Relaxed structures from a DFT study of these cases:
- Al on Mo's site in MoN (Pnma)
- dissolved Al in MoN (Pnma)
- interstitial Al in MoN (Pnma)
- Al on N's site in MoN (Pnma)
- Al migration by the interstitial mechanism in MoN (Pnma)
- Al migration by the vacancy mechanism in MoN (Pnma)

They can include metastable forms and reference structures, such as a clean host or a free molecule. Learned potentials proposed many of the starting structures, and made any amorphous part.

The perfect supercell (48 Mo and 48 N atoms), relaxed in r2SCAN:
96
Lattice="-5.6186 -8.5617 0 -5.6186 8.5617 0 -5.6186 0 -10.0318" pbc="T T T"
N -12.54 -0.696 -9.657
N -6.921 2.158 -9.657
N -12.54 5.012 -9.657
N -12.566 -3.585 -9.593
N -6.948 -0.731 -9.593
N -12.566 2.123 -9.593
Mo -8.419 -4.953 -8.924
Mo -8.426 -2.191 -8.908
Mo -14.037 -2.099 -8.924
Mo -14.045 0.663 -8.908
Mo -8.419 0.754 -8.924
Mo -8.426 3.517 -8.908
Mo -11.24 -2.09 -8.652
Mo -5.622 0.764 -8.652
Mo -11.24 3.618 -8.652
Mo -11.222 -5.051 -8.627
Mo -11.222 0.657 -8.627
Mo -11.222 6.365 -8.627
N -9.716 -6.446 -7.929
N -9.773 -3.555 -7.938
N -9.716 -0.738 -7.929
N -9.773 2.153 -7.938
N -9.716 4.97 -7.929
N -9.773 7.861 -7.938
N -7.091 -2.164 -7.12
N -12.765 -2.133 -7.112
N -12.709 0.69 -7.12
N -7.147 0.721 -7.112
N -7.091 3.544 -7.12
N -12.765 3.575 -7.112
Mo -11.254 -3.525 -6.417
Mo -11.249 -0.773 -6.398
Mo -5.636 -0.671 -6.417
Mo -5.63 2.081 -6.398
Mo -11.254 2.182 -6.417
Mo -11.249 4.935 -6.398
Mo -8.432 -6.482 -6.149
Mo -8.45 -3.523 -6.119
Mo -8.432 -0.774 -6.149
Mo -14.068 -0.669 -6.119
Mo -8.45 2.185 -6.119
Mo -8.432 4.934 -6.149
N -9.92 -5.018 -5.457
N -9.92 0.69 -5.457
N -9.92 6.397 -5.457
N -9.933 -2.124 -5.391
N -4.315 0.73 -5.391
N -9.933 3.584 -5.391
N -6.904 -6.413 -4.609
N -6.967 -3.562 -4.608
N -12.585 -0.708 -4.608
N -6.904 -0.705 -4.609
N -6.967 2.146 -4.608
N -6.904 5.003 -4.609
Mo -8.425 -5.043 -3.917
Mo -8.417 -2.073 -3.885
Mo -8.425 0.665 -3.917
Mo -2.799 0.781 -3.885
Mo -8.417 3.635 -3.885
Mo -8.425 6.372 -3.917
Mo -5.614 -4.939 -3.636
Mo -5.613 -2.18 -3.613
Mo -11.233 -2.085 -3.636
Mo -11.232 0.674 -3.613
Mo -5.615 0.769 -3.636
Mo -5.613 3.528 -3.613
N -9.748 -3.555 -2.948
N -4.121 -3.563 -2.882
N -9.739 -0.709 -2.882
N -4.129 -0.701 -2.948
N -4.121 2.145 -2.882
N -9.748 2.153 -2.948
N -7.103 -7.842 -2.068
N -7.137 -4.995 -2.134
N -7.103 -2.134 -2.068
N -7.137 0.713 -2.134
N -7.103 3.573 -2.068
N -7.137 6.421 -2.134
Mo -5.627 -6.368 -1.407
Mo -5.637 -3.62 -1.379
Mo -11.255 -0.766 -1.379
Mo -5.627 -0.66 -1.407
Mo -5.637 2.088 -1.379
Mo -5.627 5.047 -1.407
Mo -8.442 -3.615 -1.106
Mo -2.823 -0.761 -1.106
Mo -8.441 -0.663 -1.124
Mo -8.442 2.093 -1.106
Mo -2.823 2.191 -1.124
Mo -8.441 5.044 -1.124
N -4.283 -4.991 -0.409
N -9.901 -2.137 -0.409
N -4.341 -2.14 -0.409
N -9.96 0.714 -0.409
N -4.283 0.717 -0.409
N -4.341 3.568 -0.409
